Relaxed surfaces of Fe2CoSi (P4/nmm)

Miller indices refer to the conventional cell with roughly a = 3.9 Å, c = 5.6 Å. A slab's termination, or an adsorbate's site, needn't be the most stable one. Unless it was free, the lattice is the bulk crystal's, which may come from another functional.

A (100) slab (6 Co, 12 Fe and 6 Si atoms, net moment 36.6 μB), relaxed in r2SCAN:
24
Lattice="3.926 0 0 0 5.6563 0 0 0 23.9551" pbc="T T F"
Fe 2.945 0.099 6.939
Si 0.982 1.501 7.084
Co 2.945 2.834 7.124
Fe 0.982 4.259 7.083
Fe 2.945 1.386 9.033
Co 0.982 2.843 9.049
Si 2.945 4.229 9.028
Fe 0.982 5.653 9.008
Si 0.982 1.439 10.996
Co 2.945 2.829 10.995
Fe 0.982 4.265 11.001
Fe 2.945 5.654 10.995
Fe 0.982 0.002 12.96
Fe 2.945 1.391 12.954
Co 0.982 2.827 12.96
Si 2.945 4.217 12.959
Fe 2.945 0.003 14.947
Si 0.982 1.427 14.927
Co 2.945 2.813 14.907
Fe 0.982 4.27 14.923
Co 0.982 2.822 16.831
Fe 2.945 1.397 16.872
Si 2.945 4.155 16.871
Fe 0.982 5.557 17.017

A (112) slab (12 Co, 24 Fe and 12 Si atoms, net moment 72.8 μB), relaxed in r2SCAN:
48
Lattice="5.5522 0 0 0 7.926 0 0 0 24.0899" pbc="T T F"
Fe 1.436 6.005 7.036
Fe 4.117 6.005 7.036
Fe 0 0.055 7.087
Si 2.776 0.104 7.109
Co 1.417 2.015 7.134
Co 4.135 2.015 7.134
Fe 0 4.017 7.101
Si 2.776 3.954 7.085
Si 0 2.049 9.035
Co 1.381 0.078 9.072
Co 4.171 0.078 9.072
Fe 2.776 2.078 9.099
Fe 1.38 4.065 9.055
Fe 4.172 4.065 9.055
Fe 2.776 6.023 9.072
Si 0 6.054 9.081
Si 2.776 0.102 11.037
Fe 0 4.069 11.04
Fe 0 0.128 11.073
Fe 1.382 2.101 11.054
Fe 4.17 2.101 11.054
Si 2.776 4.097 11.067
Co 1.388 6.061 11.056
Co 4.165 6.061 11.056
Fe 1.394 0.138 13.036
Fe 4.159 0.138 13.036
Fe 2.776 2.111 13.016
Co 1.388 4.105 13.034
Co 4.164 4.105 13.034
Si 0 6.068 13.023
Fe 2.776 6.096 13.05
Si 0 2.137 13.053
Fe 0 0.161 14.991
Co 1.395 2.161 15.018
Co 4.157 2.161 15.018
Fe 0 4.142 15.018
Si 2.776 4.111 15.009
Fe 1.396 6.1 15.035
Fe 4.156 6.1 15.035
Si 2.776 0.19 15.055
Co 1.359 0.224 16.955
Co 4.193 0.224 16.955
Si 0 2.135 16.98
Fe 2.776 2.184 17.003
Fe 2.776 6.149 16.989
Si 0 6.211 17.005
Fe 1.341 4.16 17.054
Fe 4.212 4.16 17.054

A (111) slab (20 Co, 40 Fe and 20 Si atoms, net moment 122.7 μB), relaxed in r2SCAN:
80
Lattice="5.5522 0 0 0 12.6018 0 0 0 26.6007" pbc="T T F"
Fe 1.408 11.602 7.121
Fe 4.145 11.602 7.121
Fe 2.776 3.172 7.709
Si 2.776 9.544 7.686
Fe 0 9.587 7.693
Si 0 3.084 7.798
Co 1.388 1.263 8.299
Co 4.164 1.263 8.299
Co 1.413 7.677 8.328
Co 4.139 7.677 8.328
Fe 0 5.745 8.801
Si 2.776 5.826 8.906
Fe 2.776 12.034 9.017
Si 0 12.084 9.056
Fe 1.418 3.886 9.492
Fe 4.135 3.886 9.492
Fe 1.376 10.167 9.565
Fe 4.176 10.167 9.565
Si 0 8.244 10.135
Fe 0 2 10.188
Si 2.776 1.958 10.166
Fe 2.776 8.298 10.186
Co 1.368 6.386 10.762
Co 4.184 6.386 10.762
Co 1.39 0.115 10.86
Co 4.162 0.115 10.86
Si 0 4.529 11.417
Fe 2.776 4.516 11.409
Fe 0 10.798 11.436
Si 2.776 10.832 11.457
Fe 1.38 8.924 12.039
Fe 4.173 8.924 12.039
Fe 1.391 2.65 12.052
Fe 4.162 2.65 12.052
Si 2.776 7.027 12.645
Si 0 0.743 12.691
Fe 2.776 0.788 12.716
Fe 0 7.056 12.673
Co 1.391 5.17 13.3
Co 4.161 5.17 13.3
Co 1.391 11.471 13.3
Co 4.162 11.471 13.3
Fe 0 3.285 13.928
Si 0 9.598 13.909
Fe 2.776 9.552 13.885
Si 2.776 3.314 13.956
Fe 1.391 7.69 14.548
Fe 4.162 7.69 14.548
Fe 1.38 1.417 14.562
Fe 4.173 1.417 14.562
Si 2.776 12.111 15.144
Si 0 5.812 15.184
Fe 2.776 5.824 15.191
Fe 0 12.144 15.165
Co 1.39 10.225 15.741
Co 4.162 10.225 15.741
Co 1.368 3.955 15.839
Co 4.184 3.955 15.839
Fe 2.776 2.043 16.415
Fe 0 8.341 16.413
Si 2.776 8.383 16.435
Si 0 2.097 16.466
Fe 1.376 0.173 17.036
Fe 4.176 0.173 17.036
Fe 1.418 6.455 17.109
Fe 4.135 6.455 17.109
Si 0 10.859 17.545
Fe 2.776 10.908 17.584
Si 2.776 4.515 17.695
Fe 0 4.595 17.799
Co 1.413 2.664 18.273
Co 4.139 2.664 18.273
Co 1.388 9.078 18.302
Co 4.164 9.078 18.302
Si 0 7.257 18.802
Fe 0 0.754 18.908
Si 2.776 0.797 18.914
Fe 2.776 7.169 18.892
Fe 1.408 11.341 19.48
Fe 4.145 11.341 19.48

A (113) slab (14 Co, 28 Fe and 14 Si atoms, net moment 87 μB), relaxed in r2SCAN with the first 20 atoms held:
56
Lattice="5.5522 0 0 2.7761 10.0676 0 0 0 24.6817" pbc="T T F"
Fe 2.776 5.112 10.566
Si 5.552 5.138 10.605
Co 4.164 7.063 10.969
Co 6.94 7.063 10.969
Si 5.552 8.989 11.333
Fe 2.776 9.015 11.373
Fe 1.388 0.881 11.749
Fe 4.164 0.881 11.749
Fe 5.552 2.815 12.126
Si 2.776 2.842 12.165
Co 1.388 4.767 12.529
Co 4.164 4.767 12.529
Si 2.776 6.692 12.893
Fe 5.552 6.719 12.932
Fe 4.164 8.652 13.309
Fe 6.94 8.652 13.309
Fe 2.776 0.518 13.685
Si 5.552 0.545 13.725
Co 1.388 2.47 14.089
Co 4.164 2.47 14.089
Fe 4.159 7.65 7.125
Fe 6.945 7.65 7.125
Fe 2.776 9.696 7.472
Si 5.552 9.697 7.483
Co 1.421 1.535 7.883
Co 4.132 1.535 7.883
Si 2.776 3.461 8.215
Fe 5.552 3.488 8.222
Fe 4.129 5.5 8.488
Fe 6.975 5.5 8.488
Fe 5.552 7.404 9.043
Si 2.776 7.439 9.111
Co 4.157 9.363 9.414
Co 6.947 9.363 9.414
Si 5.552 1.237 9.766
Fe 2.776 1.252 9.828
Fe 1.375 3.203 10.17
Fe 4.177 3.203 10.17
Fe 2.776 4.425 14.485
Si 5.552 4.372 14.477
Fe 4.176 6.335 14.877
Fe 6.928 6.335 14.877
Fe 2.776 8.285 15.224
Si 5.552 8.301 15.253
Co 1.413 0.185 15.651
Co 4.139 0.185 15.651
Si 2.776 2.112 15.984
Fe 5.552 2.105 16.136
Fe 1.428 4.045 16.483
Fe 4.124 4.045 16.483
Fe 5.552 6.003 16.804
Si 2.776 6.074 16.833
Co 4.174 7.992 17.171
Co 6.931 7.992 17.171
Si 2.776 9.796 17.462
Fe 5.552 9.87 17.56
